Relaxed structures: Al0.8125Ga0.1875As0.0625Sb0.9375/GaSb on GaSb(001)

Each layer is strained to the substrate's lattice, and an alloy is one quasirandom cell.

A superlattice of the two layers (Al20As2Ga28Sb46), relaxed in r2SCAN:
96
Lattice="8.6394 0 0 0 8.6394 0 0 0 36.7478" pbc="T T T"
Al 4.318 0.027 0.816
Al 0.002 4.32 0.762
Al 4.318 4.291 0.81
Al 0.003 8.637 0.763
Sb 2.134 0.019 2.348
Sb 6.506 0.029 2.34
Sb 2.137 4.297 2.342
Sb 6.503 4.288 2.334
Ga 2.149 6.474 3.839
Al 6.487 6.475 3.833
Al 2.043 2.162 3.943
Al 6.595 2.162 3.945
As 0.002 2.17 5.396
Sb 4.316 2.159 5.369
Sb 0.005 6.479 5.378
Sb 4.312 6.481 5.363
Al 0.006 0.107 6.825
Ga 0.006 4.242 6.841
Al 4.316 0.001 6.909
Al 4.317 4.319 6.903
Sb 2.14 0.011 8.424
Sb 6.502 0.014 8.413
Sb 2.141 4.307 8.422
Sb 6.501 4.305 8.412
Al 2.156 2.159 9.984
Al 6.483 2.159 9.978
Ga 2.136 6.478 9.951
Al 6.494 6.48 9.952
Sb 0.001 2.16 11.527
Sb 4.318 2.163 11.52
Sb 0.003 6.48 11.512
Sb 4.308 6.479 11.508
Al 4.313 0.011 13.078
Al 0.005 4.326 13.063
Al 4.314 4.31 13.081
Al 0.006 8.633 13.063
Sb 2.146 0.015 14.632
Sb 6.493 0.02 14.617
Sb 2.145 4.304 14.633
Sb 6.494 4.3 14.618
Ga 2.159 6.479 16.133
Al 6.481 6.48 16.125
Al 2.049 2.159 16.225
Al 6.589 2.16 16.216
Sb 4.321 2.16 17.654
As 8.637 2.159 17.654
Sb 0.007 6.48 17.656
Sb 4.314 6.479 17.664
Ga 0.002 0.096 19.099
Ga 0.002 4.223 19.098
Ga 4.317 0.007 19.182
Ga 4.317 4.312 19.182
Sb 2.14 0.024 20.672
Sb 6.499 0.02 20.668
Sb 2.14 4.296 20.672
Sb 6.5 4.299 20.668
Ga 2.158 2.16 22.224
Ga 6.482 2.16 22.22
Ga 2.132 6.479 22.177
Ga 6.508 6.479 22.178
Sb -0.001 2.16 23.749
Sb 4.321 2.16 23.743
Sb 0 6.479 23.741
Sb 4.32 6.479 23.692
Ga 0 4.321 25.271
Ga 4.32 4.33 25.255
Ga 0 8.638 25.271
Ga 4.32 8.628 25.255
Sb 2.163 4.323 26.794
Sb 6.477 4.323 26.794
Sb 2.163 8.635 26.794
Sb 6.477 8.635 26.794
Ga 2.162 2.159 28.323
Ga 6.478 2.159 28.323
Ga 2.161 6.479 28.328
Ga 6.48 6.479 28.328
Sb 0 2.159 29.859
Sb 4.32 2.159 29.855
Sb 0 6.479 29.859
Sb 4.321 6.479 29.856
Ga 0 4.322 31.395
Ga 4.32 4.319 31.386
Ga 0 8.636 31.394
Ga 4.321 8.639 31.385
Sb 2.166 4.323 32.919
Sb 6.474 4.322 32.921
Sb 2.166 8.634 32.918
Sb 6.474 8.635 32.92
Ga 2.163 2.158 34.438
Ga 6.478 2.158 34.443
Ga 2.177 6.479 34.458
Ga 6.463 6.479 34.458
Sb 0.004 2.158 35.966
Sb 4.317 2.157 35.976
Sb 0 6.479 35.966
Sb 4.32 6.48 36.03
